Relaxed surfaces of Y2B5 (P21/c)

Miller indices refer to the conventional cell with roughly a = 7.1 Å, b = 7.2 Å, c = 7.2 Å, beta = 102.1°. A slab's termination, or an adsorbate's site, needn't be the most stable one. Unless it was free, the lattice is the bulk crystal's, which may come from another functional.

A (111) slab (60 B and 24 Y atoms), relaxed in r2SCAN:
84
Lattice="10.0374 0 0 3.8735 9.2905 0 0 0 25.5705" pbc="T T F"
B 7.724 2.076 7.758
B 8.873 4.871 7.848
Y 9.856 0.739 7.89
B 6.126 1.665 7.95
Y 6.384 4.255 7.857
Y 11.339 4.291 7.914
B 7.298 0.507 8.022
B 8.052 6.292 8
B 9.709 6.239 8.123
B 8.856 3.228 8.3
B 6.717 7.059 8.564
B 4.809 2.32 8.719
Y 8.991 8.639 8.785
B 3.972 3.702 8.987
B 11.052 6.802 8.996
B 5.939 8.362 9.037
B 11.728 8.473 8.979
Y 3.821 6.621 9.271
B 10.04 2.739 9.66
B 4.769 8.936 10.032
B 2.832 4.274 10.054
B 11.585 5.561 10.103
B 12.996 8.949 10.073
Y 2.606 1.686 10.177
Y 7.522 1.801 10.314
B 10.042 1.163 10.379
B 11.14 3.848 10.412
Y 8.917 5.192 10.44
B 2.78 5.451 11.4
B 3.857 8.146 11.414
Y 4.984 4.042 11.576
Y 6.396 7.54 11.561
Y 11.306 7.645 11.608
B 0.917 0.354 11.693
B 9.148 0.384 11.741
B 2.319 3.753 11.721
B 11.108 5.03 11.787
B 3.901 6.552 12.096
Y 10.131 2.671 12.61
B 8.928 6.956 12.705
B 2.167 0.83 12.778
B 7.96 0.943 12.756
B 7.107 2.393 12.815
B 2.862 2.506 12.793
B 10.013 5.672 12.866
Y 4.936 0.666 12.961
B 5.002 6.075 13.475
B 5.919 2.953 13.83
B 7.833 7.597 13.784
B 6.584 8.874 13.849
B 4.113 2.983 13.878
Y 7.634 4.982 13.962
Y 2.507 5.087 14.01
Y 3.919 8.585 13.995
B 5.046 4.482 14.157
B 6.123 7.177 14.171
Y 10.023 7.435 15.131
B 5.024 2.174 15.192
B 7.8 8.779 15.158
Y 7.545 1.536 15.256
Y 2.423 1.651 15.394
B 4.134 3.692 15.538
B 5.944 3.679 15.498
B 7.356 7.067 15.468
B 6.071 8.353 15.517
B 5.026 0.598 15.91
Y 5.082 6.007 16.3
B 2.964 4.266 16.533
B 7.213 4.155 16.591
B 7.888 5.825 16.574
B 4.93 8.925 16.584
Y 9.949 3.989 16.785
B 10.258 1.017 16.852
B 12.224 5.569 17.006
B 6.211 0.109 17.271
B 9.231 6.388 17.448
B 7.769 2.83 17.548
B 8.941 1.671 17.621
B 10.888 6.335 17.57
Y 5.211 2.598 17.68
B 10.068 7.756 17.723
Y 7.601 8.336 17.657
Y 12.556 8.372 17.714
B 7.343 1.261 17.812

A (11-1) slab (60 B and 24 Y atoms), relaxed in r2SCAN:
84
Lattice="8.8261 0 0 -4.3809 9.0309 0 0 0 27.6987" pbc="T T F"
Y -1.646 4.93 7.824
B 5.415 3 7.964
B 4.694 4.465 8
B -2.847 7.182 7.984
B -1.217 7.5 7.981
B 3.8 3.126 8.335
B -2.299 8.699 8.28
Y 2.319 5.207 8.626
B 4.903 6.039 8.623
Y 3.977 8.675 8.621
Y 4.407 0.681 8.66
B 6.651 2.245 8.764
B 0.037 6.829 8.833
B 1.869 0.9 9.453
B 2.665 2.519 9.451
B 0.072 5.598 9.95
B 6.681 1.248 10.076
Y 0.035 2.784 10.222
B 4.044 6.443 10.225
Y 5.149 3.85 10.514
Y -2.101 7.207 10.458
B 0.818 0.37 10.736
B 2.444 3.661 10.73
B 7.842 0.511 11.017
B 1.238 4.991 10.985
B 4.267 7.942 11.048
B 3.016 5.321 11.068
Y 1.63 7.587 11.217
Y 2.848 1.439 12.06
B 1.441 3.721 12.229
B 0.196 1.099 12.251
B 3.224 4.035 12.308
B -3.384 8.53 12.297
B 2.026 5.369 12.567
B 3.653 8.66 12.562
Y 6.604 1.786 12.999
Y -0.61 5.206 12.978
B 0.393 2.611 13.051
Y 4.447 6.245 13.11
B -2.182 7.764 13.15
B 4.436 3.369 13.236
B 2.611 8.124 13.841
B 1.835 6.497 13.858
B 4.39 2.221 14.463
B -2.199 6.856 14.549
B -0.393 2.979 14.648
Y -0.002 8.376 14.589
Y 0.61 0.384 14.721
Y 2.223 3.804 14.699
B 6.8 0.221 15.132
B 0.792 5.961 15.137
B 5.602 1.555 15.391
B -0.196 4.491 15.447
B -0.997 6.091 15.402
B 7.385 1.869 15.47
Y 5.978 4.15 15.639
Y 2.815 7.034 16.482
B 5.81 0.269 16.631
B 7.588 0.599 16.714
B 0.985 5.078 16.681
B 0.178 6.679 16.651
B 6.382 1.929 16.969
B -0.818 5.22 16.963
Y 3.677 1.74 17.185
Y -2.28 7.413 17.24
Y -0.035 2.806 17.477
B 0.401 8.178 17.474
B 2.146 4.342 17.623
B 4.374 9.023 17.749
B 6.161 3.071 18.247
B -1.869 4.69 18.246
B 2.175 3.345 18.934
B 4.408 7.792 18.866
Y 4.419 4.909 19.038
Y 6.507 0.382 19.073
Y 0.468 5.946 19.077
B -0.458 8.582 19.075
B 5.027 2.464 19.364
B -2.082 5.922 19.418
B 4.132 1.125 19.699
B 3.411 2.59 19.734
B -3.164 7.121 19.718
B -1.534 7.439 19.715
Y 1.646 0.66 19.875

A (011) slab (60 B and 24 Y atoms), relaxed in r2SCAN with the first 34 atoms held:
84
Lattice="7.09 0 0 -1.6364 9.9318 0 0 0 29.8896" pbc="T T F"
Y 4.843 0.286 12.311
Y 4.161 4.01 12.284
B 5.611 6.5 12.617
B 5.297 8.281 12.615
Y 1.293 0.839 12.947
Y 0.611 4.563 12.921
B 6.115 2.402 13.506
B 5.492 5.538 14.041
B 4.895 9.167 14.045
Y 3.343 7.022 14.193
B 6.233 0.956 14.434
B 5.713 3.812 14.425
B 1.74 9.503 14.673
B 2.558 4.432 14.776
Y -0.208 7.645 14.761
B 4.202 4.642 14.904
B 3.384 9.626 14.886
B 0.433 0.072 15.309
B -0.385 5.056 15.291
Y 4.025 2.053 15.435
B 1.259 5.266 15.42
B 2.077 0.195 15.523
B 5.194 5.886 15.771
B 4.674 8.742 15.762
Y 0.475 2.676 16.003
B 6.012 0.531 16.151
B 5.415 4.16 16.154
B 4.793 7.295 16.69
Y 2.524 8.859 17.249
Y 3.207 5.135 17.275
B 5.611 1.417 17.581
B 5.297 3.198 17.579
Y -0.343 5.688 17.912
Y -1.026 9.412 17.885
B 0.176 1.814 7.895
B -0.035 3.322 7.89
Y 0.586 9.577 8.016
Y 1.275 5.853 8.116
B -0.633 7.524 8.727
B 0.062 0.624 9.021
B -0.563 4.371 9.042
Y 5.038 2.191 9.234
B -0.84 6.047 9.445
B -1.341 8.875 9.43
B 3.385 4.647 9.773
B 2.557 9.553 9.804
Y 1.46 2.789 9.942
B 5.019 4.805 9.851
B 4.209 9.711 9.865
B 1.247 0.207 10.314
B 2.893 0.406 10.437
B 0.426 5.136 10.361
Y 4.061 7.134 10.409
B 2.081 5.295 10.552
B 6.835 1.009 10.817
B 6.302 3.908 10.806
Y 0.5 7.749 11.094
B 6.011 5.606 11.189
B 5.402 9.243 11.183
B 6.417 2.44 11.701
B 4.494 7.256 18.493
B 5.499 0.444 19.007
B 4.898 4.101 19.005
Y 3.316 1.945 19.085
B 4.599 5.797 19.403
B 4.071 8.675 19.387
B 1.725 4.43 19.638
Y -0.25 2.564 19.79
B 3.384 4.559 19.822
B 0.915 9.287 19.769
B 2.562 9.483 19.875
B 5.05 9.9 20.345
B 1.25 0.153 20.369
B 5.872 4.915 20.376
Y 2.422 6.902 20.432
B 0.431 5.095 20.454
B 5.156 0.807 20.742
B 4.657 3.659 20.732
Y -1.204 7.511 20.947
B 4.328 5.35 21.127
B 3.733 9.026 21.141
B 4.461 2.171 21.442
Y 2.556 3.784 22.049
Y 3.242 0.136 22.166

A (100) slab (40 B and 16 Y atoms), relaxed in r2SCAN with the first 24 atoms held:
56
Lattice="7.1051 0 0 0 7.13 0 0 0 28.0184" pbc="T T F"
B 5.874 0.276 11.588
B 4.19 0.641 11.623
B 0.272 1.233 11.588
B 3.824 2.332 11.637
B 0.638 2.924 11.602
B 2.321 3.289 11.638
B 4.784 3.841 11.588
B 6.467 4.206 11.623
B 3.281 4.798 11.588
B 6.833 5.897 11.637
B 2.915 6.489 11.602
B 1.231 6.854 11.638
B 7.092 0.012 12.896
B 3.565 3.577 12.896
Y 5.788 2.226 13.396
Y 4.869 5.791 13.396
Y 2.187 1.332 13.468
Y 1.366 4.897 13.468
B 7.032 0.156 14.551
B 3.626 3.721 14.551
B 0.074 1.471 15.575
B 3.479 5.036 15.575
Y 4.918 0.295 16.659
Y 5.739 3.86 16.659
B 3.83 2.126 8.047
B 6.827 5.691 8.047
B 3.52 3.473 8.718
B 0.033 7.038 8.718
Y 5.766 2.24 9.698
Y 4.892 5.805 9.698
Y 2.237 1.313 9.789
Y 1.315 4.878 9.789
B 0.001 0.014 10.345
B 3.552 3.579 10.345
Y 2.239 2.969 16.729
Y 1.313 6.534 16.729
B 0.016 1.626 17.228
B 3.537 5.191 17.228
B 6.824 0.398 18.527
B 2.915 0.986 18.487
B 1.228 1.35 18.542
B 5.872 1.905 18.514
B 4.193 2.271 18.49
B 0.268 2.862 18.498
B 3.833 3.963 18.527
B 0.638 4.551 18.487
B 2.325 4.915 18.542
B 4.786 5.47 18.514
B 6.465 5.836 18.49
B 3.284 6.427 18.498
B 7.102 1.636 19.823
B 3.555 5.201 19.823
Y 4.878 0.293 20.283
Y 2.223 2.958 20.298
Y 5.779 3.858 20.283
Y 1.33 6.523 20.298
